Relaxed structures: R-3m Bi4Te3(01-15) on P63/mmc LaSeF(10-10)

2 cells of Bi4Te3(01-15) on 4 of LaSeF(10-10), with [2-1-10] along [1-21-3]; the film is strained by +4.2% and −4.8% in the plane and +0.6% along its normal. The learned potential PET-MAD placed the film on the substrate, for up to three pairs of terminations. DFT then relaxed up to 6 Å on each side of the interface, with the rest of the substrate held and the rest of the film rigid, and the same atoms of each slab alone.

The interface (56 Bi, 40 F, 40 La, 40 Se and 42 Te atoms), relaxed in r2SCAN+rVV10:
218
Lattice="4.2054 8.193 0 -12.6161 8.193 0 0 0 57.6" pbc="T T F"
F 0 2.047 6.853
F -8.411 10.24 6.853
F -4.205 10.24 6.853
F 0 10.24 6.853
La -2.103 2.048 8.065
La -10.514 10.241 8.065
La -6.308 10.241 8.065
La -2.103 10.241 8.065
Se -4.205 4.127 9.22
Se 0.001 4.127 9.22
Se -8.41 8.161 9.221
Se -4.205 8.161 9.221
Se 0 8.161 9.221
Se -8.41 12.32 9.22
Se -4.205 12.32 9.22
Se -8.41 16.354 9.221
F -2.101 2.046 10.423
La -6.309 6.142 10.415
La -2.103 6.142 10.415
La 2.102 6.142 10.415
F -10.512 10.239 10.423
F -6.306 10.239 10.423
F -2.101 10.239 10.423
La -6.309 14.336 10.415
La 0.002 2.049 11.632
La -8.409 10.242 11.632
La -4.204 10.242 11.632
La 0.002 10.242 11.632
F -8.41 6.142 11.656
F -4.204 6.142 11.656
F 0.001 6.142 11.656
F -8.41 14.335 11.656
Se -6.311 4.101 12.855
Se -2.106 4.101 12.855
Se 2.099 4.101 12.855
Se -10.517 8.185 12.854
Se -6.312 8.185 12.854
Se -2.106 8.185 12.854
Se 2.099 8.185 12.854
Se -6.311 12.294 12.855
F 0 2.048 14.069
La -8.411 6.145 14.069
La -4.205 6.145 14.069
La 0 6.145 14.069
F -8.411 10.241 14.069
F -4.205 10.241 14.069
F 0 10.241 14.069
La -8.411 14.338 14.069
La -2.103 2.048 15.283
F -6.308 6.145 15.283
F -2.103 6.145 15.283
F 2.103 6.145 15.283
La -10.513 10.241 15.283
La -6.308 10.241 15.283
La -2.103 10.241 15.283
F -6.308 14.338 15.283
Se 0 0 16.497
Se -4.205 4.096 16.497
Se 0 4.097 16.497
Se -8.411 8.193 16.497
Se -4.205 8.193 16.497
Se 0 8.193 16.497
Se -8.411 12.29 16.497
Se -4.205 12.29 16.497
F -2.103 2.048 17.711
La -6.308 6.145 17.711
La -2.103 6.145 17.711
La 2.103 6.145 17.711
F -10.513 10.241 17.711
F -6.308 10.241 17.711
F -2.103 10.241 17.711
La -6.308 14.338 17.711
La 0 2.048 18.925
F -8.411 6.145 18.925
F -4.205 6.145 18.925
F 0 6.145 18.925
La -8.411 10.241 18.925
La -4.205 10.241 18.925
La 0 10.241 18.925
F -8.411 14.338 18.925
Se -2.099 4.091 20.15
Se -10.519 8.193 20.142
Se -6.309 8.195 20.133
Se -2.099 8.193 20.147
Se -6.317 12.287 20.147
Se -2.102 12.285 20.143
Se 2.103 8.19 20.155
Se -10.511 12.288 20.155
F -0.013 2.033 21.337
La -8.417 6.138 21.339
F -8.418 10.241 21.333
F -4.195 10.247 21.331
F 0.006 10.239 21.34
La -4.186 6.138 21.363
La 0.007 6.138 21.391
La -8.437 14.365 21.364
F -6.319 6.155 22.534
La -6.295 10.204 22.531
F -6.319 14.328 22.546
La -2.106 2.052 22.591
F -2.102 6.143 22.6
F 2.119 6.128 22.627
La -10.541 10.223 22.556
La -2.09 10.224 22.567
Se 0.017 0.041 23.821
Se -4.226 4.049 23.794
Se 0.002 4.047 23.79
Se -4.217 8.245 23.786
Se -0.001 8.242 23.804
Se -8.405 8.264 23.798
Se -8.406 12.173 23.816
Se -4.224 12.242 23.798
La -6.296 6.12 24.878
La -6.252 14.395 24.893
La -2.098 6.136 24.984
La 2.022 6.178 25.037
F -8.389 6.216 26.11
F -4.192 6.198 26.114
F -8.368 14.173 26.062
F -0.076 6.126 26.15
Bi -8.103 11.432 26.822
Bi -3.956 11.881 27.603
Bi -5.766 7.9 27.74
Te 1.87 3.976 27.766
Bi -11.071 8.073 27.831
Te 2.703 8.222 27.954
Te -3.092 4.01 28.068
Te -1.483 8.276 28.229
Te -8.23 9.069 28.646
Te -6.558 13.339 28.727
Bi -6.22 5.284 29.392
Bi -4.059 9.611 29.619
Bi -1.423 5.715 29.803
Bi 0.772 9.767 29.797
Bi -9.562 14.079 29.968
Bi -11.594 9.929 30.332
Bi -8.569 6.383 31.039
Bi -6.619 10.569 31.178
Te -3.656 6.718 31.623
Te -1.567 10.852 31.687
Te -1.38 3.06 31.944
Te 0.824 7.181 31.937
Te -9.629 11.59 32.022
Te -7.567 15.708 32.048
Bi -6.716 7.998 32.821
Bi -4.613 12.095 32.821
Bi -3.892 4.221 33.458
Bi -1.789 8.318 33.458
Bi 0.826 4.629 33.924
Bi 2.929 8.725 33.924
Bi -8.963 9.066 34.561
Bi -6.861 13.163 34.561
Te -6.173 5.328 35.176
Te -4.07 9.424 35.176
Te -1.697 5.774 35.465
Te 0.406 9.87 35.465
Te 0.671 2.111 35.748
Te 2.773 6.207 35.748
Bi -9.158 6.575 36.357
Bi -7.056 10.672 36.357
Bi -4.231 6.895 36.994
Bi -2.129 10.991 36.994
Bi -1.616 3.206 37.46
Bi 0.487 7.302 37.46
Bi -11.405 7.643 38.098
Bi -9.303 11.74 38.098
Te -6.512 8.001 38.712
Te -4.41 12.098 38.712
Te -4.139 4.351 39.002
Te -2.037 8.448 39.002
Te 0.331 4.784 39.284
Te 2.434 8.881 39.284
Bi -9.498 9.249 39.893
Bi -7.395 13.346 39.893
Bi -6.674 5.472 40.53
Bi -4.571 9.568 40.53
Bi -1.956 5.879 40.996
Bi 0.147 9.976 40.996
Bi 0.871 2.124 41.634
Bi 2.974 6.22 41.634
Te -8.955 6.578 42.249
Te -6.852 10.675 42.249
Te -4.479 7.025 42.538
Te -2.376 11.121 42.538
Te -2.111 3.361 42.82
Te -0.009 7.458 42.82
Bi -11.94 7.826 43.43
Bi -9.838 11.923 43.43
Bi -7.013 8.146 44.066
Bi -4.911 12.242 44.066
Bi -4.398 4.456 44.532
Bi -2.295 8.553 44.532
Bi 0.531 4.798 45.17
Bi 2.634 8.894 45.17
Te -9.294 9.252 45.785
Te -7.192 13.349 45.785
Te -7.029 5.585 46.034
Te -4.926 9.682 46.034
Te -2.522 6.058 46.414
Te -0.42 10.155 46.414
Bi 0.329 2.305 46.907
Bi 2.432 6.401 46.907
Bi -9.403 6.707 47.618
Bi -7.3 10.803 47.618
Bi -4.763 7.07 48.241
Bi -2.66 11.166 48.241
Bi -1.962 3.384 48.644
Bi 0.141 7.481 48.644
Te -12.137 7.889 49.123
Te -10.034 11.986 49.123
Te -7.701 8.39 49.753
Te -5.598 12.487 49.753
Te -5.147 4.654 49.965
Te -3.045 8.751 49.965
Bi 0.04 4.936 50.382
Bi 2.143 9.032 50.382
Bi -10.154 9.488 50.778
Bi -8.052 13.584 50.778

The strained slab of R-3m Bi4Te3(01-15) alone (56 Bi and 42 Te atoms), relaxed in r2SCAN+rVV10:
98
Lattice="4.2054 8.193 0 -12.6161 8.193 0 0 0 38.4" pbc="T T F"
Bi -8.321 11.639 7.265
Bi -5.574 7.751 7.795
Bi -11 7.761 7.913
Bi -4.136 12.049 7.966
Te 1.713 4.047 8.313
Te -3.262 4.125 8.412
Te -1.195 8.163 8.441
Te 3.015 8.46 8.533
Te -8.072 9.006 8.543
Te -6.734 13.258 9.253
Bi -6.296 5.353 9.663
Bi -4.074 9.581 9.775
Bi -1.443 5.718 10.133
Bi 0.633 9.869 10.157
Bi -11.667 9.674 10.286
Bi -9.548 14.03 10.682
Bi -8.644 6.448 11.362
Bi -6.57 10.518 11.375
Te -3.68 6.769 11.905
Te -1.64 10.901 11.954
Te -1.342 3.086 12.273
Te 0.759 7.227 12.261
Te -7.556 15.665 12.438
Te -9.611 11.631 12.463
Bi -6.752 8.015 13.117
Bi -4.649 12.112 13.117
Bi -3.928 4.238 13.754
Bi -1.825 8.335 13.754
Bi 0.79 4.646 14.22
Bi 2.893 8.742 14.22
Bi -8.999 9.083 14.858
Bi -6.896 13.18 14.858
Te -6.209 5.345 15.472
Te -4.106 9.441 15.472
Te -1.733 5.791 15.761
Te 0.37 9.888 15.761
Te 0.635 2.128 16.044
Te 2.737 6.224 16.044
Bi -9.194 6.593 16.653
Bi -7.092 10.689 16.653
Bi -4.267 6.912 17.29
Bi -2.165 11.008 17.29
Bi -1.652 3.223 17.756
Bi 0.451 7.319 17.756
Bi -11.441 7.66 18.394
Bi -9.339 11.757 18.394
Te -6.548 8.018 19.009
Te -4.446 12.115 19.009
Te -4.175 4.368 19.298
Te -2.073 8.465 19.298
Te 0.295 4.801 19.58
Te 2.398 8.898 19.58
Bi -9.534 9.266 20.189
Bi -7.431 13.363 20.189
Bi -6.71 5.489 20.826
Bi -4.607 9.585 20.826
Bi -1.992 5.896 21.292
Bi 0.111 9.993 21.292
Bi 0.835 2.141 21.93
Bi 2.938 6.238 21.93
Te -8.991 6.595 22.545
Te -6.888 10.692 22.545
Te -4.515 7.042 22.834
Te -2.412 11.138 22.834
Te -2.147 3.379 23.116
Te -0.045 7.475 23.116
Bi -11.976 7.843 23.726
Bi -9.874 11.94 23.726
Bi -7.049 8.163 24.363
Bi -4.947 12.259 24.363
Bi -4.434 4.473 24.829
Bi -2.331 8.57 24.829
Bi 0.495 4.815 25.467
Bi 2.598 8.911 25.467
Te -9.33 9.269 26.081
Te -7.228 13.366 26.081
Te -7.065 5.602 26.33
Te -4.962 9.699 26.33
Te -2.558 6.075 26.71
Te -0.456 10.172 26.71
Bi 0.293 2.322 27.203
Bi 2.396 6.418 27.203
Bi -9.439 6.724 27.914
Bi -7.336 10.82 27.914
Bi -4.799 7.087 28.538
Bi -2.696 11.183 28.538
Bi -1.998 3.401 28.941
Bi 0.104 7.498 28.941
Te -12.173 7.907 29.419
Te -10.07 12.003 29.419
Te -7.737 8.408 30.049
Te -5.634 12.504 30.049
Te -5.183 4.672 30.261
Te -3.081 8.768 30.261
Bi 0.004 4.953 30.678
Bi 2.107 9.049 30.678
Bi -10.19 9.505 31.074
Bi -8.088 13.601 31.074
